Relaxed structures from a DFT study of Cl2 adsorbed on fluorinated wurtzite ZnO(10-10), with 11.9 F per nm²

They can include metastable forms and reference structures, such as a clean host or a free molecule. Learned potentials proposed many of the starting structures, and made any amorphous part.

A slab (Cl2F32O48Zn64), relaxed in r2SCAN+rVV10 with the first 72 atoms held:
146
Lattice="12.9027 0 0 0 10.3924 0 0 0 30" pbc="T T F"
F 0.228 5.084 5
F 6.679 5.086 5.002
F 0.231 10.291 5
F 6.679 10.28 5.001
F 3.348 4.795 5.56
F 9.8 4.792 5.567
F 3.35 9.99 5.565
F 9.803 9.985 5.575
Zn 5.143 0.086 6.165
Zn 11.598 0.092 6.163
Zn 5.142 5.278 6.165
Zn 11.596 5.282 6.166
Zn 1.609 5.006 6.352
Zn 8.059 5.004 6.354
Zn 1.609 10.204 6.354
Zn 8.057 10.197 6.355
O 4.894 1.881 6.752
O 11.345 1.885 6.753
O 4.891 7.072 6.755
O 11.343 7.074 6.755
F 1.657 1.815 6.924
F 8.106 1.809 6.923
F 1.655 7.01 6.924
F 8.105 7.008 6.924
Zn 6.365 2.623 7.646
Zn 12.816 2.628 7.646
O 0.067 4.546 7.565
O 6.515 4.541 7.564
Zn 6.362 7.818 7.645
Zn 12.815 7.821 7.645
O 0.065 9.74 7.562
O 6.511 9.736 7.564
Zn 3.394 2.386 7.68
Zn 9.843 2.387 7.68
Zn 3.392 7.582 7.68
Zn 9.842 7.583 7.68
F 2.96 4.326 7.984
F 9.396 4.321 7.989
F 2.952 9.521 7.987
F 9.393 9.515 7.994
Zn 0.012 5.168 9.414
Zn 6.463 5.165 9.413
Zn 0.011 10.362 9.412
Zn 6.462 10.361 9.413
O 0.015 1.943 9.505
O 6.466 1.941 9.506
O 0.015 7.141 9.506
O 6.466 7.138 9.506
O 3.229 1.921 9.574
O 9.68 1.92 9.573
O 3.228 7.118 9.574
O 9.68 7.115 9.574
Zn 3.212 5.186 9.766
Zn 9.664 5.185 9.766
Zn 3.213 10.382 9.767
Zn 9.664 10.382 9.767
Zn 1.595 2.583 10.441
Zn 4.875 2.57 10.447
Zn 8.046 2.583 10.441
Zn 11.327 2.569 10.447
Zn 1.595 7.781 10.441
Zn 4.876 7.765 10.447
Zn 8.047 7.78 10.441
Zn 11.326 7.766 10.447
O 1.552 4.545 10.519
O 4.884 4.542 10.481
O 8.002 4.544 10.52
O 11.336 4.541 10.481
O 1.551 9.742 10.519
O 4.884 9.737 10.481
O 8.002 9.741 10.52
O 11.336 9.738 10.481
O 11.347 1.946 12.341
O 1.553 1.962 12.308
O 4.895 1.963 12.342
O 8.001 1.959 12.309
Zn 4.903 5.177 12.349
Zn 11.357 5.178 12.345
O 1.542 7.162 12.315
O 4.891 7.152 12.343
O 8.006 7.163 12.316
Zn 4.908 10.382 12.339
Zn 1.571 5.199 12.374
Zn 8.016 5.2 12.371
O 11.343 7.151 12.351
Zn 1.564 10.39 12.373
Zn 8.024 10.387 12.379
Zn 11.352 10.361 12.352
Zn 3.216 2.611 13.046
Zn 9.67 2.594 13.042
Zn 3.212 7.804 13.044
Zn 9.67 7.788 13.079
O 3.234 4.547 13.215
O 9.684 4.533 13.193
O 3.239 9.742 13.192
O 9.684 9.729 13.222
O 0.01 4.554 13.334
O 6.462 4.559 13.34
O 0.009 9.728 13.327
O 6.457 9.753 13.333
Zn 0.016 2.583 13.417
Zn 6.469 2.588 13.421
Zn 6.463 7.784 13.418
Zn 0.011 7.76 13.454
F 2.987 1.765 14.831
F 9.421 1.756 14.831
F 2.95 6.952 14.826
F 9.437 6.918 14.866
Zn 3.389 5.007 15.112
Zn 9.826 4.975 15.086
Zn 3.417 10.211 15.078
Zn 9.846 10.19 15.118
Zn 12.83 0.021 15.178
Zn 6.344 0.059 15.183
Zn 6.363 5.248 15.196
Zn 12.819 5.237 15.192
O 0.09 1.94 15.253
O 6.512 1.973 15.269
O 0.049 7.146 15.319
O 6.515 7.168 15.269
F 1.69 9.636 15.83
F 1.658 4.418 15.885
F 8.112 4.422 15.893
F 8.093 9.675 15.874
O 11.33 4.383 15.977
O 4.877 4.512 16.067
O 4.874 9.691 16.061
O 11.34 9.724 16.069
Zn 1.617 2.417 16.472
Zn 8.059 2.417 16.475
Zn 1.616 7.66 16.468
Zn 8.011 7.681 16.479
Zn 11.589 2.589 16.63
Zn 5.139 2.723 16.663
Zn 5.112 7.9 16.66
Zn 11.591 7.953 16.763
F 3.351 2.226 17.265
F 9.794 2.187 17.265
F 3.341 7.375 17.259
F 9.721 7.669 17.285
F 0.219 2.472 17.809
F 6.678 2.537 17.824
F 6.63 7.729 17.836
F 0.312 8.063 17.817
Cl 11.532 5.45 18.196
Cl 11.681 6.314 20.03

A slab (Cl2F32O48Zn64), relaxed in r2SCAN+rVV10 with the first 72 atoms held:
146
Lattice="12.9027 0 0 0 10.3924 0 0 0 30" pbc="T T F"
F 0.228 5.084 5
F 6.679 5.086 5.002
F 0.231 10.291 5
F 6.679 10.28 5.001
F 3.348 4.795 5.56
F 9.8 4.792 5.567
F 3.35 9.99 5.565
F 9.803 9.985 5.575
Zn 5.143 0.086 6.165
Zn 11.598 0.092 6.163
Zn 5.142 5.278 6.165
Zn 11.596 5.282 6.166
Zn 1.609 5.006 6.352
Zn 8.059 5.004 6.354
Zn 1.609 10.204 6.354
Zn 8.057 10.197 6.355
O 4.894 1.881 6.752
O 11.345 1.885 6.753
O 4.891 7.072 6.755
O 11.343 7.074 6.755
F 1.657 1.815 6.924
F 8.106 1.809 6.923
F 1.655 7.01 6.924
F 8.105 7.008 6.924
Zn 6.365 2.623 7.646
Zn 12.816 2.628 7.646
O 0.067 4.546 7.565
O 6.515 4.541 7.564
Zn 6.362 7.818 7.645
Zn 12.815 7.821 7.645
O 0.065 9.74 7.562
O 6.511 9.736 7.564
Zn 3.394 2.386 7.68
Zn 9.843 2.387 7.68
Zn 3.392 7.582 7.68
Zn 9.842 7.583 7.68
F 2.96 4.326 7.984
F 9.396 4.321 7.989
F 2.952 9.521 7.987
F 9.393 9.515 7.994
Zn 0.012 5.168 9.414
Zn 6.463 5.165 9.413
Zn 0.011 10.362 9.412
Zn 6.462 10.361 9.413
O 0.015 1.943 9.505
O 6.466 1.941 9.506
O 0.015 7.141 9.506
O 6.466 7.138 9.506
O 3.229 1.921 9.574
O 9.68 1.92 9.573
O 3.228 7.118 9.574
O 9.68 7.115 9.574
Zn 3.212 5.186 9.766
Zn 9.664 5.185 9.766
Zn 3.213 10.382 9.767
Zn 9.664 10.382 9.767
Zn 1.595 2.583 10.441
Zn 4.875 2.57 10.447
Zn 8.046 2.583 10.441
Zn 11.327 2.569 10.447
Zn 1.595 7.781 10.441
Zn 4.876 7.765 10.447
Zn 8.047 7.78 10.441
Zn 11.326 7.766 10.447
O 1.552 4.545 10.519
O 4.884 4.542 10.481
O 8.002 4.544 10.52
O 11.336 4.541 10.481
O 1.551 9.742 10.519
O 4.884 9.737 10.481
O 8.002 9.741 10.52
O 11.336 9.738 10.481
O 1.549 1.959 12.306
O 4.898 1.951 12.345
O 7.998 1.961 12.312
O 11.345 1.958 12.341
Zn 4.907 5.173 12.348
Zn 11.354 5.175 12.348
O 1.55 7.162 12.31
O 7.997 7.162 12.316
O 11.343 7.151 12.343
Zn 11.361 10.377 12.342
Zn 1.561 5.199 12.369
Zn 8.022 5.198 12.374
O 4.895 7.15 12.35
Zn 1.574 10.389 12.377
Zn 4.907 10.367 12.35
Zn 8.014 10.39 12.377
Zn 3.219 2.599 13.042
Zn 9.665 2.604 13.042
Zn 9.666 7.804 13.043
Zn 3.217 7.795 13.056
O 3.226 4.537 13.184
O 9.686 4.542 13.212
O 3.237 9.733 13.216
O 9.69 9.741 13.2
O 0.008 4.552 13.338
O 6.467 4.555 13.333
O 0.01 9.747 13.334
O 6.46 9.734 13.339
Zn 0.017 2.58 13.42
Zn 6.465 2.585 13.436
Zn 0.015 7.777 13.421
Zn 6.463 7.765 13.446
F 2.938 1.742 14.818
F 9.447 1.762 14.832
F 2.954 6.926 14.833
F 9.41 6.945 14.827
Zn 3.369 4.981 15.082
Zn 9.845 4.991 15.107
Zn 3.401 10.198 15.113
Zn 9.872 10.208 15.088
Zn 6.367 0.039 15.192
Zn 12.813 0.039 15.188
Zn 6.357 5.225 15.2
Zn 12.81 5.236 15.193
O 6.54 1.949 15.277
O 0.057 1.957 15.268
O 6.519 7.141 15.312
O 0.069 7.153 15.269
F 8.138 9.631 15.844
F 1.655 4.411 15.89
F 8.115 4.426 15.892
F 1.663 9.63 15.881
O 4.864 4.402 15.962
O 11.327 4.499 16.071
O 4.885 9.688 16.064
O 11.334 9.686 16.066
Zn 8.102 7.649 16.439
Zn 1.61 2.407 16.461
Zn 8.072 2.42 16.471
Zn 1.609 7.632 16.465
Zn 5.136 2.679 16.704
Zn 11.593 2.706 16.658
Zn 5.159 7.912 16.698
Zn 11.599 7.896 16.659
F 3.338 2.114 17.253
F 9.805 2.214 17.268
F 9.818 7.386 17.261
F 3.341 7.452 17.259
F 0.236 2.535 17.82
F 6.698 2.512 17.834
F 0.234 7.727 17.825
F 6.78 7.971 17.825
Cl 5.632 5.867 18.795
Cl 4.346 4.379 19.159

A slab (Cl2F32O48Zn64), relaxed in r2SCAN+rVV10 with the first 72 atoms held:
146
Lattice="12.9027 0 0 0 10.3924 0 0 0 30" pbc="T T F"
F 0.228 5.084 5
F 6.679 5.086 5.002
F 0.231 10.291 5
F 6.679 10.28 5.001
F 3.348 4.795 5.56
F 9.8 4.792 5.567
F 3.35 9.99 5.565
F 9.803 9.985 5.575
Zn 5.143 0.086 6.165
Zn 11.598 0.092 6.163
Zn 5.142 5.278 6.165
Zn 11.596 5.282 6.166
Zn 1.609 5.006 6.352
Zn 8.059 5.004 6.354
Zn 1.609 10.204 6.354
Zn 8.057 10.197 6.355
O 4.894 1.881 6.752
O 11.345 1.885 6.753
O 4.891 7.072 6.755
O 11.343 7.074 6.755
F 1.657 1.815 6.924
F 8.106 1.809 6.923
F 1.655 7.01 6.924
F 8.105 7.008 6.924
Zn 6.365 2.623 7.646
Zn 12.816 2.628 7.646
O 0.067 4.546 7.565
O 6.515 4.541 7.564
Zn 6.362 7.818 7.645
Zn 12.815 7.821 7.645
O 0.065 9.74 7.562
O 6.511 9.736 7.564
Zn 3.394 2.386 7.68
Zn 9.843 2.387 7.68
Zn 3.392 7.582 7.68
Zn 9.842 7.583 7.68
F 2.96 4.326 7.984
F 9.396 4.321 7.989
F 2.952 9.521 7.987
F 9.393 9.515 7.994
Zn 0.012 5.168 9.414
Zn 6.463 5.165 9.413
Zn 0.011 10.362 9.412
Zn 6.462 10.361 9.413
O 0.015 1.943 9.505
O 6.466 1.941 9.506
O 0.015 7.141 9.506
O 6.466 7.138 9.506
O 3.229 1.921 9.574
O 9.68 1.92 9.573
O 3.228 7.118 9.574
O 9.68 7.115 9.574
Zn 3.212 5.186 9.766
Zn 9.664 5.185 9.766
Zn 3.213 10.382 9.767
Zn 9.664 10.382 9.767
Zn 1.595 2.583 10.441
Zn 4.875 2.57 10.447
Zn 8.046 2.583 10.441
Zn 11.327 2.569 10.447
Zn 1.595 7.781 10.441
Zn 4.876 7.765 10.447
Zn 8.047 7.78 10.441
Zn 11.326 7.766 10.447
O 1.552 4.545 10.519
O 4.884 4.542 10.481
O 8.002 4.544 10.52
O 11.336 4.541 10.481
O 1.551 9.742 10.519
O 4.884 9.737 10.481
O 8.002 9.741 10.52
O 11.336 9.738 10.481
O 1.564 1.925 12.302
O 4.919 1.941 12.315
O 8.062 1.938 12.278
O 11.354 1.951 12.322
Zn 4.885 5.23 12.329
O 7.979 7.147 12.304
O 11.331 7.112 12.338
O 1.579 7.184 12.328
Zn 11.348 10.378 12.334
Zn 11.339 5.133 12.366
Zn 1.563 5.22 12.364
Zn 8.022 5.186 12.376
O 4.848 7.195 12.36
Zn 1.59 10.351 12.403
Zn 4.892 10.355 12.369
Zn 7.998 10.374 12.385
Zn 3.234 2.582 12.988
Zn 9.658 7.771 13.037
Zn 9.686 2.564 13.102
O 3.238 4.529 13.173
O 9.661 4.512 13.238
Zn 3.2 7.87 13.152
O 9.683 9.707 13.178
Zn 6.499 2.606 13.323
O 0.026 4.512 13.318
O 6.425 4.586 13.343
O 12.892 9.709 13.297
Zn 0.022 2.538 13.407
Zn 12.901 7.745 13.422
Zn 6.457 7.763 13.424
O 6.441 9.728 13.364
O 3.261 9.815 13.369
F 9.303 6.901 14.804
F 9.799 1.708 14.888
F 3.084 2.062 14.869
F 2.972 6.853 14.863
O 6.834 1.979 15.062
Zn 3.291 4.858 15.051
Zn 9.777 4.977 15.146
Zn 9.895 10.1 15.071
Zn 6.461 0.132 15.186
O 0.004 1.875 15.235
Zn 6.405 5.173 15.197
Zn 12.794 5.15 15.182
O 0.049 7.059 15.245
Zn 12.779 10.35 15.171
Zn 3.315 0.041 15.287
O 6.436 7.124 15.277
F 1.619 9.418 15.635
F 8.151 9.486 15.739
F 1.644 4.3 15.943
F 8.061 4.452 16.013
O 11.29 4.455 16.035
O 11.337 9.567 16.076
O 4.791 4.816 16.193
O 4.937 9.881 16.212
Zn 1.599 7.561 16.433
Zn 1.485 2.289 16.504
Zn 8.053 2.271 16.459
Zn 8.046 7.595 16.472
Zn 11.48 2.643 16.588
Zn 5.131 7.914 16.579
Zn 11.589 7.775 16.661
F 2.734 0.954 17.039
F 9.786 7.271 17.231
F 3.354 7.619 17.245
F 9.708 2.322 17.352
F 7 0.972 17.516
Cl 4.695 3.611 17.491
Zn 5.055 0.692 17.72
F 0.095 2.556 17.802
F 0.239 7.589 17.806
F 6.656 7.867 17.791
Cl 4.525 1.801 19.47
